Relaxed structures: R3m InSe(0001) on Fm-3m GeTe(100)

6 cells of InSe(0001) on 5 of GeTe(100), with [1-210] along [011]; the film is strained by +4.5% and +0.6% in the plane and −1.6% along its normal. The learned potential PET-MAD placed the film on the substrate, for up to three pairs of terminations. DFT then relaxed up to 6 Å on each side of the interface, with the rest of the substrate held and the rest of the film rigid, and the same atoms of each slab alone.

The interface (40 Ge, 36 In, 36 Se and 40 Te atoms), relaxed in r2SCAN+rVV10:
152
Lattice="4.2036 0 0 0 21.0178 0 0 0 60.48" pbc="T T F"
Te 0.001 4.084 7.23
Te 0.001 8.287 7.23
Te 0.001 12.491 7.23
Te 0.001 16.695 7.23
Te 0.001 20.898 7.23
Ge 2.103 2.268 7.402
Ge 2.103 6.472 7.402
Ge 2.103 10.676 7.402
Ge 2.103 14.879 7.402
Ge 2.103 19.083 7.402
Ge 4.2 0.091 10.065
Ge 4.2 4.295 10.065
Ge 4.2 8.499 10.065
Ge 4.2 12.702 10.065
Ge 4.2 16.906 10.065
Te 2.103 2.001 10.184
Te 2.103 6.205 10.184
Te 2.103 10.408 10.184
Te 2.103 14.612 10.184
Te 2.103 18.815 10.184
Te 0 0 13.207
Ge 2.102 2.102 13.207
Te 0 4.204 13.207
Ge 2.102 6.305 13.207
Te 0 8.407 13.207
Ge 2.102 10.509 13.207
Te 0 12.611 13.207
Ge 2.102 14.713 13.207
Te 0 16.814 13.207
Ge 2.102 18.916 13.207
Ge 0 0 16.179
Te 2.102 2.102 16.179
Ge 0 4.204 16.179
Te 2.102 6.305 16.179
Ge 0 8.407 16.179
Te 2.102 10.509 16.179
Ge 0 12.611 16.179
Te 2.102 14.713 16.179
Ge 0 16.814 16.179
Te 2.102 18.916 16.179
Te 0 0 19.152
Ge 2.102 2.102 19.152
Te 0 4.204 19.152
Ge 2.102 6.305 19.152
Te 0 8.407 19.152
Ge 2.102 10.509 19.152
Te 0 12.611 19.152
Ge 2.102 14.713 19.152
Te 0 16.814 19.152
Ge 2.102 18.916 19.152
Ge 0 0 22.124
Te 2.102 2.102 22.124
Ge 0 4.204 22.124
Te 2.102 6.305 22.124
Ge 0 8.407 22.124
Te 2.102 10.509 22.124
Ge 0 12.611 22.124
Te 2.102 14.713 22.124
Ge 0 16.814 22.124
Te 2.102 18.916 22.124
Te 0 8.371 25.131
Te 4.203 16.762 25.149
Te 4.203 4.17 25.186
Te 4.203 12.563 25.184
Ge 2.092 19.012 25.241
Te 4.203 20.983 25.169
Ge 2.091 2.205 25.293
Ge 2.093 6.417 25.259
Ge 2.092 10.596 25.287
Ge 2.091 14.799 25.29
Ge 4.186 0.185 27.932
Ge 4.188 4.404 27.939
Ge 4.188 8.569 27.902
Ge 4.188 12.77 27.943
Ge 4.188 16.975 27.905
Te 2.102 18.876 28.006
Te 2.099 2.079 28.105
Te 2.102 6.313 28.059
Te 2.102 10.452 28.093
Te 2.1 14.665 28.112
Se 4.15 1.542 31.448
Se 4.148 8.563 31.407
Se 4.15 15.605 31.432
Se 2.043 5.028 31.47
Se 2.043 12.107 31.454
Se 2.042 19.093 31.535
In 2.046 9.716 32.63
In 2.047 2.662 32.674
In 4.145 6.197 32.656
In 4.146 13.245 32.667
In 2.047 16.701 32.68
In 4.145 20.23 32.719
In 2.044 9.707 35.444
In 2.045 2.694 35.464
In 4.146 6.206 35.457
In 4.146 13.216 35.461
In 2.045 16.71 35.466
In 4.146 20.22 35.485
Se 4.146 1.566 36.669
Se 2.044 5.069 36.669
Se 4.146 8.572 36.669
Se 2.044 12.075 36.669
Se 4.146 15.578 36.669
Se 2.044 19.081 36.669
Se 2.045 0.412 39.744
Se 4.146 3.915 39.744
Se 2.045 7.418 39.744
Se 4.146 10.921 39.744
Se 2.045 14.424 39.744
Se 4.146 17.927 39.744
In 4.146 1.549 40.956
In 2.044 5.052 40.956
In 4.146 8.555 40.956
In 2.044 12.058 40.956
In 4.146 15.561 40.956
In 2.044 19.064 40.956
In 4.147 1.536 43.752
In 2.045 5.038 43.752
In 4.147 8.541 43.752
In 2.045 12.044 43.752
In 4.147 15.547 43.752
In 2.045 19.05 43.752
Se 2.044 0.398 44.964
Se 4.146 3.901 44.964
Se 2.044 7.404 44.964
Se 4.146 10.907 44.964
Se 2.044 14.41 44.964
Se 4.146 17.913 44.964
Se 2.045 2.747 48.039
Se 4.146 6.25 48.039
Se 2.045 9.753 48.039
Se 4.146 13.256 48.039
Se 2.045 16.759 48.039
Se 4.146 20.262 48.039
In 2.044 0.381 49.251
In 4.146 3.884 49.251
In 2.044 7.387 49.251
In 4.146 10.89 49.251
In 2.044 14.393 49.251
In 4.146 17.896 49.251
In 2.055 0.38 52.053
In 4.157 3.883 52.053
In 2.055 7.386 52.053
In 4.157 10.889 52.053
In 2.055 14.392 52.053
In 4.157 17.895 52.053
Se 2.055 2.746 53.266
Se 4.157 6.249 53.266
Se 2.055 9.752 53.266
Se 4.157 13.255 53.266
Se 2.055 16.758 53.266
Se 4.157 20.261 53.266

The strained slab of R3m InSe(0001) alone (36 In and 36 Se atoms), relaxed in r2SCAN+rVV10:
72
Lattice="4.2036 0 0 0 21.0178 0 0 0 35.84" pbc="T T F"
Se 4.149 1.568 7.013
Se 2.047 5.072 7.013
Se 4.149 8.576 7.013
Se 2.047 12.079 7.012
Se 4.149 15.58 7.011
Se 2.047 19.083 7.012
In 2.047 2.705 8.227
In 4.149 6.208 8.227
In 2.048 9.712 8.227
In 4.149 13.215 8.226
In 2.047 16.716 8.226
In 4.149 20.219 8.226
In 2.037 2.709 11.024
In 4.139 6.212 11.024
In 2.037 9.715 11.023
In 4.139 13.218 11.023
In 2.037 16.721 11.023
In 4.139 20.223 11.024
Se 4.139 1.573 12.232
Se 2.037 5.076 12.232
Se 4.139 8.579 12.232
Se 2.037 12.082 12.232
Se 4.139 15.585 12.232
Se 2.037 19.088 12.232
Se 2.038 0.419 15.307
Se 4.139 3.922 15.307
Se 2.038 7.425 15.307
Se 4.139 10.928 15.307
Se 2.038 14.431 15.307
Se 4.139 17.934 15.307
In 4.139 1.556 16.52
In 2.037 5.059 16.52
In 4.139 8.562 16.52
In 2.037 12.065 16.52
In 4.139 15.568 16.52
In 2.037 19.071 16.52
In 4.14 1.543 19.315
In 2.038 5.046 19.315
In 4.14 8.549 19.315
In 2.038 12.051 19.315
In 4.14 15.554 19.315
In 2.038 19.057 19.315
Se 2.037 0.406 20.527
Se 4.139 3.909 20.527
Se 2.037 7.412 20.527
Se 4.139 10.914 20.527
Se 2.037 14.417 20.527
Se 4.139 17.92 20.527
Se 2.038 2.754 23.602
Se 4.139 6.257 23.602
Se 2.038 9.76 23.602
Se 4.139 13.263 23.602
Se 2.038 16.766 23.602
Se 4.139 20.269 23.602
In 2.037 0.389 24.815
In 4.139 3.891 24.815
In 2.037 7.394 24.815
In 4.139 10.897 24.815
In 2.037 14.4 24.815
In 4.139 17.903 24.815
In 2.048 0.387 27.617
In 4.15 3.89 27.617
In 2.048 7.393 27.617
In 4.15 10.896 27.617
In 2.048 14.399 27.617
In 4.15 17.902 27.617
Se 2.048 2.753 28.829
Se 4.15 6.256 28.829
Se 2.048 9.759 28.829
Se 4.15 13.262 28.829
Se 2.048 16.765 28.829
Se 4.15 20.268 28.829
